Relaxed structures from a DFT study of an O vacancy near the interface of amorphous Al2O3 on amorphous InGaZnO4

They can include metastable forms and reference structures, such as a clean host or a free molecule. Learned potentials proposed many of the starting structures, and made any amorphous part.

A periodic cell (Al52Ga20In20O157Zn20, charge +1, net moment 1 μB), relaxed in HSE06:
269
Lattice="11 0 0 0 11 0 0 0 25.6374" pbc="T T T"
O 7.566 9.513 0.203
O 0.335 9.929 0.184
Ga 8.384 4.019 0.34
Zn 6.81 0.249 0.546
In 2.629 3.916 0.496
Zn 3.608 0.516 0.683
O 5.728 7.218 0.677
In 9.445 9.227 0.913
In 3.616 7.546 1.044
O 5.781 3.231 1.143
Ga 5.667 5.313 1.097
O 1.393 7.722 1.098
In 0.11 6.103 1.198
O 3.818 5.429 1.279
O 9.073 5.6 1.284
O 3.345 9.738 1.535
O 3.035 2.177 1.639
Zn 10.989 2.849 1.614
O 9.067 2.889 1.589
O 0.322 0.931 1.694
Zn 1.482 9.634 1.815
O 5.562 0.32 2.087
O 0.974 4.392 2.191
Ga 5.802 2.074 2.522
O 8.916 10.366 2.618
O 6.354 5.519 2.886
Ga 10.448 0.239 3.143
Zn 8.379 5.649 3.106
O 4.339 7.713 3.085
Ga 2.897 1.978 3.439
In 4.4 9.892 3.362
Zn 8.834 2.75 3.515
O 0.514 9.697 3.524
O 0.993 6.655 3.582
O 7.178 1.847 3.72
O 4.643 2.637 3.885
Zn 4.993 4.656 4.047
Ga 1.341 4.795 3.978
Ga 10.774 7.984 3.987
O 2.993 0.283 4.084
Zn 2.872 7.094 4.205
O 9.287 4.406 4.34
In 6.081 7.35 4.275
O 6.18 9.42 4.299
O 10.088 1.447 4.437
O 1.696 2.932 4.405
In 7.619 10.884 4.392
O 3.182 5.176 4.561
O 8.013 6.863 4.878
Zn 1.739 10.137 5.042
O 3.018 8.73 5.169
Ga 5.683 2.326 5.533
O 6.201 4.113 5.532
Zn 0.057 2.779 5.642
O 0.8 4.816 5.843
O 10.729 8.054 5.781
O 8.917 10.12 5.825
O 6.65 0.881 6.046
In 8.228 4.967 5.988
O 5.184 6.788 6.11
In 2.731 3.935 6.333
O 4.097 2.233 6.559
Zn 0.305 6.436 6.728
In 8.771 8.205 6.704
O 0.984 10.647 6.769
In 3.964 8.214 6.943
In 9.939 0.377 7.119
Zn 2.738 0.843 7.124
O 9.705 2.48 7.135
O 1.442 2.465 7.182
O 4.223 10.313 7.335
Zn 5.619 5.337 7.414
O 9.391 6.234 7.356
O 1.825 7.518 7.606
O 7.416 4.411 7.819
O 7.04 8.752 7.796
Ga 0.919 9.125 7.85
In 6.401 10.786 7.775
O 3.95 4.436 7.939
O 8.373 0.349 8.527
Ga 4.352 2.679 8.528
O 10.19 8.885 8.461
In 8.031 2.537 8.562
O 6.022 1.873 8.653
In 0.22 3.017 8.797
Zn 8.529 5.515 9.032
O 3.304 1.115 9.089
O 4.226 8.247 9.05
Ga 3.885 10.137 9.219
O 10.892 0.964 9.309
O 5.906 6.048 9.312
O 1.984 9.672 9.333
O 9.442 3.817 9.645
Zn 2.259 7.505 9.583
In 6.31 8.096 9.646
O 5.659 10.363 9.877
Zn 1.612 0.46 10.008
O 1.612 3.899 10.018
Ga 9.986 7.95 10.087
O 8.316 7.088 10.208
O 4.461 3.398 10.358
Ga 4.691 5.253 10.415
O 0.457 6.926 10.399
In 9.345 0.228 10.517
Zn 6 1.322 10.565
O 7.922 1.757 10.701
O 3.192 6.37 10.805
Ga 2.808 3.005 11.174
O 9.744 9.364 11.296
O 2.071 1.391 11.597
In 1.177 5.338 11.628
In 9.13 3.078 11.725
O 3.399 9.332 11.833
Zn 7.492 6.381 11.992
Ga 4.215 7.489 12.005
O 5.907 8.43 11.995
O 5.404 5.9 12.064
O 5.195 1.209 12.279
O 10.937 3.695 12.304
Zn 5.022 10.304 12.362
O 10.081 1.023 12.462
O 2.799 4.197 12.543
O 8.085 4.66 12.472
Ga 0.877 1.238 12.961
Ga 9.799 8.929 13.106
O 8.294 7.794 13.252
Ga 2.283 9.113 13.311
O 0.536 8.283 13.426
Zn 4.321 4.846 13.463
O 3.233 7.359 13.525
Ga 5.953 2.016 13.702
O 0.575 5.626 13.653
O 7.817 2.205 13.769
Ga 6.679 8.459 13.814
O 1.505 10.755 13.859
O 5.87 3.815 14.033
Al 0.042 4.012 14.103
Al 7.718 4.1 14.101
O 6.255 10.212 14.083
O 0.805 2.406 14.335
O 9.51 10.007 14.564
Al 0.635 6.997 14.661
In 9.293 1.11 14.805
O 9.403 3.845 14.867
O 7.434 5.612 15.072
O 3.081 9.251 15.098
O 5.717 7.628 15.245
O 4.109 5.708 15.345
Al 3.617 7.525 15.333
O 5.33 1.468 15.393
O 10.182 7.279 15.605
Al 1.913 10.463 15.609
Al 6.182 10.947 15.691
O 3.051 3.399 15.787
O 1.956 6.783 15.76
Al 5.801 5.734 15.856
O 0.665 4.262 16.009
Al 9.813 9.021 16.042
Al 1.373 2.519 16.064
Al 2.439 5.051 16.071
Al 8.623 6.528 16.063
O 7.827 0.339 16.229
O 2.222 1.009 16.293
O 8.167 8.293 16.343
Al 4.586 2.788 16.403
O 0.449 9.702 16.36
O 10.485 1.894 16.488
Al 9.778 3.593 16.68
O 5.721 4.139 16.791
O 5.518 9.77 16.804
Al 6.501 8.246 16.947
O 8.922 5.18 17.204
O 8.051 2.849 17.25
O 3.94 7.684 17.282
O 6.649 6.421 17.382
Al 7.261 4.368 17.631
O 2.717 10.195 17.705
Al 7.89 1.188 17.78
O 2.495 5.215 17.841
Al 4.167 9.329 17.841
O 4.279 1.97 17.922
O 1.518 2.604 18.036
Al 2.623 1.08 18.131
Al 0.975 9.616 18.07
Al 2.705 6.888 18.308
O 10.316 3.549 18.494
O 1.36 7.976 18.542
O 6.472 0.569 18.634
Al 10.874 1.817 18.641
O 10.183 9.13 18.553
Al 1.144 4.32 18.656
O 6.724 8.522 18.721
O 0.852 0.234 18.826
O 9.309 0.855 18.766
O 0.121 5.775 18.905
Al 9.451 5.089 19.204
Al 7.202 6.817 19.16
O 7.463 4.786 19.339
O 8.942 6.873 19.316
Al 10.691 7.475 19.262
Al 5.115 1.556 19.463
O 4.537 9.376 19.623
Al 9.481 10.337 19.648
Al 6.368 10.006 19.783
O 3.319 0.934 19.874
O 3.455 6.755 19.911
O 1.879 4.255 20.346
O 0.452 1.945 20.439
O 5.954 6.423 20.369
O 6.009 2.837 20.453
O 7.988 10.191 20.487
Al 0.972 0.229 20.71
Al 4.835 7.794 20.716
Al 6.163 4.659 20.804
O 2.063 9.782 20.843
O 5.557 0.396 20.86
O 9.758 4.759 20.936
Al 3.742 10.518 20.903
Al 2.948 5.502 21.036
O 0.101 7.519 20.99
O 10.438 10.413 21.082
Al 1.297 3.018 21.481
O 6.179 8.825 21.451
O 4.378 4.613 21.627
Al 6.617 1.698 21.822
Al 0.042 5.827 21.781
Al 1.662 8.192 21.754
O 3.603 8.205 21.997
O 1.804 6.287 22.129
Al 7.59 9.643 22.112
O 8.294 2.389 22.305
O 7.206 4.886 22.326
Al 8.899 4.231 22.398
O 1 0.503 22.534
O 2.694 2.497 22.516
O 0.38 3.966 22.628
O 3.842 10.933 22.702
Al 4.157 3.412 22.908
Al 10.61 10.278 22.861
O 6.967 0.119 22.962
O 9.06 9.124 22.985
O 5.635 2.467 23.105
O 9.805 5.986 23.089
Al 2.482 0.878 23.296
O 0.754 8.87 23.257
Al 4.151 7.89 23.618
Al 5.329 10.804 23.647
Al 6.618 5.795 23.731
O 5.052 6.437 23.66
Al 9.298 7.512 23.748
Al 8.714 1.785 23.935
O 10 0.561 24.207
O 7.602 7.217 24.177
O 5.353 9.123 24.23
O 9.321 3.624 24.284
Al 0.133 3.937 24.329
O 4.099 3.519 24.673
O 2.83 8.03 24.741
O 2.184 0.559 24.957
Al 5.712 2.604 25
Al 1.064 8.403 24.979
O 5.139 0.816 25.092
O 7.468 1.926 25.178
O 6.81 4.742 25.197
O 1.039 5.127 25.225
O 10.258 7.708 25.246
Al 6.556 8.236 25.19
O 0.603 2.578 25.33
Al 0.479 0.76 25.467

A periodic cell (Al52Ga20In20O157Zn20), relaxed in HSE06:
269
Lattice="11 0 0 0 11 0 0 0 25.6374" pbc="T T T"
In 2.607 3.83 0.427
O 7.628 9.211 0.409
O 5.711 7.106 0.598
Zn 3.482 0.523 0.664
Ga 5.647 5.224 1.029
In 3.658 7.526 1.037
O 5.776 3.126 1.076
O 1.539 7.802 1.125
Zn 6.977 10.847 1.119
O 3.807 5.345 1.254
In 0.274 6.179 1.254
O 0.004 1.083 1.55
Zn 10.802 3.011 1.49
O 9.208 6.268 1.479
In 9.199 8.408 1.506
O 3.337 9.845 1.621
O 3.004 2.18 1.704
O 8.875 3.482 1.651
Zn 1.411 9.721 1.767
O 0.899 4.402 2.236
O 5.644 0.294 2.456
O 8.477 10.806 2.53
Ga 5.678 2.13 2.553
Zn 8.333 5.264 2.802
O 6.335 5.452 2.814
Ga 10.194 0.288 2.968
O 4.279 7.686 3.079
O 0.383 9.894 3.436
Ga 2.772 2.059 3.504
In 4.174 9.902 3.528
Zn 8.789 2.739 3.601
O 0.842 6.746 3.551
O 7.029 2.136 3.812
Ga 10.532 8.129 3.828
O 4.519 2.75 3.884
Zn 4.873 4.747 3.948
Ga 1.251 4.898 3.992
Zn 2.706 7.179 4.124
O 2.872 0.414 4.256
In 5.969 7.343 4.318
In 7.238 10.969 4.26
O 10.054 1.444 4.425
O 9.267 4.436 4.354
O 1.604 3.051 4.467
O 3.098 5.279 4.548
O 5.916 9.407 4.516
O 7.832 6.963 5.048
Zn 1.499 10.225 5.025
O 2.844 8.835 5.077
Ga 5.645 2.507 5.492
O 6.077 4.314 5.527
O 8.666 10.117 5.541
O 10.574 8.196 5.65
Zn 0.037 3.048 5.694
O 0.79 5.001 5.887
O 6.532 0.998 6
In 8.175 5.08 5.955
O 4.995 6.881 6.142
In 2.721 4.105 6.382
In 9.738 0.572 6.473
O 4.087 2.393 6.584
In 8.612 8.278 6.578
Zn 0.223 6.656 6.663
O 0.774 10.794 6.749
In 3.792 8.344 6.884
O 9.685 2.606 7.029
Zn 2.692 1.001 7.068
O 1.438 2.608 7.211
O 4.098 10.434 7.268
Zn 5.574 5.44 7.382
O 9.356 6.373 7.361
O 1.676 7.768 7.602
In 6.328 10.864 7.691
O 7.393 4.463 7.779
O 7.033 8.873 7.842
O 3.932 4.543 8.019
Ga 0.788 9.379 7.953
O 8.405 0.454 8.152
In 8.046 2.581 8.489
Ga 4.365 2.757 8.549
O 6.039 1.926 8.669
O 10.101 9.099 8.669
In 0.221 3.051 8.848
Zn 8.528 5.541 8.996
O 4.144 8.367 8.992
O 3.282 1.211 9.099
Ga 3.835 10.266 9.16
O 5.886 6.146 9.276
O 1.94 9.818 9.38
O 10.926 1.141 9.62
O 9.396 3.807 9.619
Zn 2.244 7.632 9.567
In 6.235 8.172 9.638
O 5.631 10.422 9.793
O 1.671 3.924 10.024
In 9.335 10.926 9.97
Zn 1.641 0.562 10.176
O 8.318 7.062 10.229
Ga 9.967 7.92 10.154
O 4.504 3.456 10.373
Ga 4.679 5.314 10.366
O 0.483 6.96 10.401
Zn 6.093 1.282 10.562
O 8.055 1.49 10.605
O 3.205 6.46 10.769
Ga 2.86 3.043 11.199
O 9.739 9.388 11.32
In 1.225 5.372 11.596
In 9.174 2.834 11.707
O 2.184 1.442 11.76
O 5.883 8.5 11.946
O 3.372 9.367 11.895
O 5.439 5.943 12.025
Zn 7.537 6.257 11.958
Ga 4.217 7.532 12
O 10.928 3.725 12.167
O 5.253 1.232 12.269
O 8.125 4.508 12.415
Zn 4.991 10.344 12.415
O 2.849 4.292 12.515
O 10.155 1.16 12.853
Ga 0.98 1.298 13.135
Ga 9.793 8.912 13.105
O 8.294 7.739 13.207
Zn 4.365 4.912 13.445
O 0.55 8.257 13.445
Ga 2.28 9.115 13.371
O 3.276 7.338 13.539
Ga 5.943 2.046 13.725
O 0.617 5.58 13.673
O 7.793 2.19 13.836
Ga 6.687 8.427 13.76
Al 0.001 3.978 13.913
O 5.881 3.849 14.041
O 1.523 10.757 13.97
Al 7.774 4.053 14.081
O 6.254 10.177 14.079
O 1.039 2.639 14.368
O 9.496 9.917 14.59
Al 0.672 6.954 14.67
In 9.307 1.05 14.818
O 9.493 3.86 14.858
O 7.485 5.561 15.059
O 3.095 9.21 15.136
O 5.761 7.595 15.224
Al 3.666 7.491 15.345
O 5.333 1.437 15.402
O 4.155 5.681 15.376
O 10.219 7.206 15.611
Al 1.941 10.415 15.71
Al 6.203 10.915 15.68
Al 5.854 5.648 15.847
O 1.996 6.74 15.766
O 3.086 3.384 15.89
Al 9.84 8.944 16.035
Al 1.399 2.518 16.139
Al 2.506 5.037 16.142
Al 8.664 6.454 16.075
O 7.842 0.271 16.245
O 2.233 0.986 16.342
O 10.54 1.869 16.423
O 0.717 4.249 16.44
O 8.215 8.214 16.377
O 0.452 9.642 16.421
Al 4.606 2.729 16.457
Al 9.86 3.559 16.705
O 5.769 4.064 16.812
O 5.553 9.739 16.803
Al 6.529 8.197 16.926
O 8.099 2.759 17.235
O 8.938 5.108 17.215
O 3.997 7.667 17.29
O 6.673 6.368 17.374
Al 7.321 4.268 17.636
O 2.726 10.128 17.706
Al 7.932 1.113 17.797
O 2.619 5.216 17.899
Al 4.213 9.31 17.854
O 4.29 1.87 17.952
O 1.538 2.514 18.139
Al 0.983 9.542 18.135
Al 2.625 1.004 18.184
Al 2.786 6.88 18.342
Al 1.148 4.306 18.5
O 10.279 3.454 18.583
O 1.394 7.898 18.57
O 10.225 9.052 18.645
O 6.515 0.499 18.681
O 6.786 8.478 18.706
O 9.357 0.785 18.783
Al 10.915 1.776 18.765
O 0.885 0.171 18.891
O 0.105 5.699 18.914
Al 7.241 6.771 19.129
Al 9.471 5 19.305
Al 10.716 7.387 19.302
O 7.497 4.663 19.351
O 8.958 6.784 19.374
Al 5.103 1.422 19.477
O 4.607 9.319 19.627
Al 9.539 10.286 19.7
Al 6.435 9.925 19.803
O 3.381 0.774 19.921
O 3.538 6.75 19.935
O 1.904 4.251 20.271
O 6.003 6.353 20.325
O 5.958 2.757 20.422
O 0.478 1.881 20.539
O 8.043 10.146 20.531
Al 6.152 4.595 20.74
Al 4.917 7.733 20.716
Al 1.027 0.167 20.78
O 2.068 9.687 20.835
O 5.621 0.285 20.928
Al 3.001 5.446 20.981
O 0.146 7.408 21.014
Al 3.766 10.327 21.013
O 9.729 4.724 21.091
O 10.482 10.378 21.137
Al 1.377 3.038 21.437
O 6.285 8.719 21.43
O 4.426 4.552 21.587
Al 6.544 1.633 21.727
Al 1.695 8.123 21.759
Al 0.168 5.762 21.876
O 3.728 8.335 21.969
O 1.973 6.301 22.11
Al 7.684 9.488 22.124
O 8.229 2.149 22.207
Al 8.753 3.899 22.305
O 7.163 4.723 22.269
O 2.792 2.439 22.367
O 1.11 0.374 22.601
O 0.607 4.034 22.619
O 3.909 10.893 22.822
Al 4.207 3.346 22.862
Al 10.693 10.172 22.904
O 9.142 9.009 22.98
O 5.608 2.255 23.109
O 7.118 10.982 23.102
O 0.822 8.774 23.24
Al 2.557 0.932 23.297
O 10.321 6.066 23.396
O 5.176 6.461 23.507
Al 4.242 7.894 23.586
Al 8.424 1.161 23.72
Al 6.699 5.725 23.667
Al 5.402 10.76 23.779
Al 9.501 7.506 23.895
O 9.968 0.429 24.095
O 9.21 3.873 24.05
Al 10.996 4.27 24.233
O 7.754 7.087 24.165
O 5.501 9.058 24.217
O 4.13 3.448 24.622
O 2.947 8.058 24.725
O 2.227 1.153 24.96
Al 5.651 2.438 25.013
Al 1.167 8.513 25.001
O 7.527 1.911 25.065
O 6.758 4.687 25.137
O 0.212 2.736 25.225
Al 6.645 8.083 25.159
O 5.23 0.679 25.281
O 1.136 5.139 25.286
Al 0.42 0.899 25.36
O 10.391 7.91 25.366
Ga 8.204 3.575 25.6
O 0.795 10.141 25.626

A periodic cell (Al52Ga20In20O157Zn20, charge +1, net moment 1 μB), relaxed in HSE06:
269
Lattice="11 0 0 0 11 0 0 0 25.6374" pbc="T T T"
O 7.552 9.302 0.18
O 0.3 9.972 0.23
In 2.499 3.874 0.465
O 5.702 7.105 0.555
Zn 3.427 0.57 0.692
Zn 6.512 10.703 0.846
Ga 5.616 5.227 1.029
In 3.627 7.506 1.013
In 9.411 9.007 1.04
O 5.781 3.153 1.125
O 1.475 7.754 1.091
O 9.136 4.406 1.205
O 3.779 5.358 1.215
In 0.167 6.151 1.306
O 10.765 1.166 1.535
Zn 10.656 3.086 1.48
O 3.369 9.81 1.548
O 2.916 2.189 1.68
Zn 1.494 9.623 1.801
O 0.899 4.375 2.233
O 5.674 0.239 2.443
O 9.636 7.259 2.428
O 8.734 10.295 2.524
Ga 5.944 2.08 2.564
Zn 8.403 5.448 2.833
O 6.399 5.484 2.772
Ga 10.247 0.219 3.004
O 4.318 7.675 3.034
O 7.566 1.824 3.35
O 0.341 9.659 3.369
Ga 2.849 2.027 3.496
In 4.191 9.851 3.512
O 1.059 6.663 3.577
O 4.684 2.592 3.86
Ga 10.683 7.874 3.882
Zn 5.029 4.64 3.983
Ga 1.37 4.819 3.987
O 2.788 0.313 4.072
In 7.332 10.811 4.124
Zn 2.881 7.084 4.21
O 9.312 4.513 4.266
In 6.014 7.304 4.296
Zn 8.848 2.673 4.398
O 10.288 1.266 4.481
O 1.706 3.005 4.531
O 3.239 5.169 4.541
O 5.936 9.355 4.497
Zn 1.494 10.133 4.988
O 7.866 6.914 5.058
O 2.901 8.798 5.082
O 6.246 4.102 5.448
Ga 5.53 2.414 5.619
O 8.658 10.067 5.56
O 10.617 8.131 5.656
O 6.548 0.946 5.816
Zn 0.134 3.08 5.858
O 0.876 5 5.886
In 8.262 5.05 5.984
O 5.031 6.825 6.135
In 9.807 0.508 6.441
In 2.757 4.115 6.437
O 9.31 2.679 6.498
O 3.98 2.33 6.614
In 8.646 8.231 6.585
Zn 0.299 6.63 6.743
O 0.874 10.774 6.751
In 3.873 8.348 6.892
Zn 2.585 0.985 7.187
O 4.181 10.438 7.262
O 1.346 2.666 7.361
O 9.432 6.349 7.381
Zn 5.635 5.517 7.489
O 1.742 7.752 7.621
In 6.403 10.856 7.593
O 7.388 4.545 7.811
O 7.09 8.874 7.852
O 4.024 4.508 8.021
Ga 0.859 9.364 7.984
O 8.502 0.514 8.101
In 8.081 2.618 8.378
O 6.08 1.915 8.565
Ga 4.401 2.747 8.609
O 10.166 9.107 8.687
Zn 8.585 5.562 9.022
O 4.209 8.366 9
O 3.314 1.216 9.129
Ga 3.919 10.271 9.143
In 0.368 3.09 9.16
O 5.937 6.183 9.363
O 2.024 9.815 9.388
O 9.449 3.776 9.52
Zn 2.329 7.623 9.584
O 0.014 1.122 9.677
In 6.301 8.219 9.68
O 5.7 10.442 9.777
In 9.38 10.932 9.952
O 1.878 3.982 10.128
Ga 10.046 7.93 10.187
Zn 1.716 0.493 10.272
O 8.397 7.067 10.261
O 4.616 3.452 10.425
O 0.565 6.964 10.422
Zn 6.156 1.268 10.529
Ga 4.77 5.319 10.462
O 8.092 1.497 10.566
O 3.275 6.459 10.815
Ga 3.003 3.03 11.32
O 9.794 9.406 11.337
In 1.337 5.414 11.663
O 2.224 1.456 11.812
In 9.146 2.802 11.753
O 3.38 9.383 11.92
Zn 7.601 6.281 11.985
Ga 4.253 7.563 12.033
O 5.903 8.536 11.961
O 10.93 3.736 12.106
O 5.496 5.976 12.107
O 5.266 1.258 12.237
O 8.14 4.511 12.423
Zn 4.994 10.373 12.424
O 2.914 4.287 12.613
O 10.16 1.171 12.876
Ga 9.805 8.933 13.12
Ga 0.985 1.299 13.158
O 8.305 7.761 13.23
Ga 2.279 9.112 13.386
Zn 4.416 4.96 13.507
O 0.551 8.254 13.464
O 3.279 7.341 13.551
Ga 5.948 2.047 13.715
O 0.611 5.578 13.679
O 7.803 2.189 13.813
Ga 6.694 8.446 13.775
Al 10.977 3.978 13.866
O 1.509 10.751 13.976
O 5.901 3.842 14.062
Al 7.769 4.064 14.09
O 6.242 10.194 14.084
O 1.017 2.66 14.367
O 9.487 9.925 14.611
Al 0.652 6.952 14.687
In 9.295 1.046 14.836
O 9.489 3.868 14.851
O 7.476 5.57 15.074
O 3.093 9.219 15.149
O 5.757 7.612 15.238
O 5.315 1.449 15.39
O 4.152 5.699 15.407
Al 3.654 7.502 15.361
O 10.205 7.209 15.632
Al 1.928 10.419 15.715
Al 6.173 10.926 15.682
O 1.984 6.747 15.773
O 3.069 3.398 15.888
Al 5.848 5.67 15.871
Al 1.388 2.537 16.136
Al 8.646 6.469 16.091
Al 9.827 8.948 16.058
O 7.811 0.28 16.247
Al 2.495 5.048 16.15
O 2.21 0.997 16.332
O 10.528 1.876 16.439
Al 4.589 2.74 16.447
O 8.199 8.226 16.394
O 0.445 9.64 16.419
O 0.703 4.262 16.459
Al 9.852 3.574 16.693
O 5.746 4.076 16.819
O 5.53 9.753 16.814
Al 6.512 8.214 16.936
O 8.076 2.765 17.22
O 8.921 5.115 17.227
O 3.972 7.674 17.304
O 6.657 6.383 17.387
Al 7.299 4.266 17.633
O 2.698 10.142 17.705
Al 7.888 1.126 17.792
Al 4.183 9.32 17.849
O 4.261 1.875 17.937
O 2.605 5.223 17.909
O 1.519 2.519 18.138
Al 0.96 9.547 18.131
Al 2.597 1.015 18.171
Al 2.763 6.885 18.356
Al 1.129 4.311 18.49
O 10.257 3.463 18.563
O 1.373 7.911 18.593
O 10.184 9.05 18.611
O 6.475 0.513 18.69
Al 10.876 1.779 18.718
O 6.75 8.485 18.723
O 9.313 0.787 18.768
O 0.838 0.175 18.876
O 0.092 5.711 18.919
Al 7.207 6.774 19.137
O 7.455 4.664 19.347
Al 9.45 5.007 19.26
Al 10.682 7.396 19.295
O 8.927 6.786 19.369
Al 5.052 1.426 19.466
O 4.563 9.329 19.627
Al 9.476 10.278 19.664
Al 6.382 9.939 19.8
O 3.341 0.782 19.91
O 3.514 6.744 19.952
O 1.886 4.251 20.275
O 5.965 6.358 20.339
O 5.888 2.768 20.41
O 0.419 1.891 20.514
O 7.989 10.155 20.523
Al 6.096 4.589 20.712
Al 4.875 7.744 20.722
Al 0.94 0.177 20.754
O 1.988 9.709 20.834
O 5.572 0.292 20.941
O 9.725 4.699 21.034
Al 2.968 5.448 21.004
O 0.085 7.428 21.017
Al 3.694 10.329 21
O 10.406 10.357 21.11
Al 1.343 3.022 21.419
O 6.233 8.732 21.454
O 4.374 4.536 21.642
Al 6.49 1.652 21.706
Al 0.145 5.741 21.82
Al 1.624 8.145 21.753
O 3.657 8.39 21.941
O 1.927 6.336 22.102
Al 7.628 9.526 22.12
O 8.173 2.15 22.152
Al 8.72 3.892 22.214
O 7.126 4.717 22.223
O 2.705 2.386 22.413
O 0.987 0.386 22.572
O 0.629 4.055 22.6
O 3.821 10.905 22.814
Al 4.123 3.293 22.884
Al 10.606 10.184 22.873
O 9.076 9.006 22.989
O 7.082 0.019 23.11
O 5.554 2.233 23.119
Al 2.429 0.866 23.32
O 10.246 6.018 23.31
O 0.739 8.802 23.282
O 5.107 6.562 23.469
Al 6.577 5.728 23.568
Al 4.149 7.981 23.564
Al 8.372 1.239 23.713
Al 5.342 10.834 23.712
Al 9.418 7.436 23.783
O 9.232 3.78 23.924
O 9.887 0.434 24.115
O 7.689 7.03 24.11
Al 10.984 4.254 24.201
O 5.407 9.125 24.208
O 4.019 3.372 24.653
O 2.861 8.09 24.718
O 2.034 0.754 24.994
Al 5.64 2.528 25.034
O 6.585 4.639 25.005
Al 6.57 8.068 25.05
Al 1.069 8.418 25.012
O 7.518 2.032 25.068
O 0.29 2.732 25.223
O 5.2 0.715 25.273
O 1.032 5.193 25.292
O 10.282 7.663 25.325
Al 0.257 0.874 25.412
Ga 8.181 3.75 25.444
